Relaxed crystal structures

LaRh2As2 (P4/nmm), no spin, relaxed in r2SCAN:
{"group": "P4/nmm", "origin": 2, "cell": {"a": 4.329, "c": 9.921}, "sites": [["La", "2c", 0.25, 0.25, 0.2551], ["Rh", "2a", 0.75, 0.25, 0], ["Rh", "2c", 0.25, 0.25, 0.616], ["As", "2b", 0.75, 0.25, 0.5], ["As", "2c", 0.25, 0.25, 0.8641]]}

LaRh4As3 (P4/mmm), relaxed in r2SCAN:
{"group": "P4/mmm", "cell": {"a": 4.048, "c": 8.704}, "sites": [["La", "1a", 0, 0, 0], ["As", "2h", 0.5, 0.5, 0.1803], ["Rh", "4i", 0, 0.5, 0.3345], ["As", "1b", 0, 0, 0.5]]}

Ba2La2Rh7 (P-3m1), relaxed in r2SCAN:
{"group": "P-3m1", "cell": {"a": 5.381, "c": 9.697}, "sites": [["Rh", "1a", 0, 0, 0], ["Rh", "6i", 0.1693, -0.1693, 0.2209], ["La", "2d", "2/3", "1/3", 0.0678], ["Ba", "2d", "2/3", "1/3", 0.4154]]}

LaRh2Be2 (I4/mmm), relaxed in r2SCAN:
{"group": "I4/mmm", "cell": {"a": 3.959, "c": 10.109}, "sites": [["La", "2a", 0, 0, 0], ["Be", "4d", 0, 0.5, 0.25], ["Rh", "4e", 0, 0, 0.3613]]}

LaRh2Be2 (I4/mmm), no spin, relaxed in r2SCAN:
{"group": "I4/mmm", "cell": {"a": 4.191, "c": 9.287}, "sites": [["La", "2a", 0, 0, 0], ["Rh", "4d", 0, 0.5, 0.25], ["Be", "4e", 0, 0, 0.3406]]}
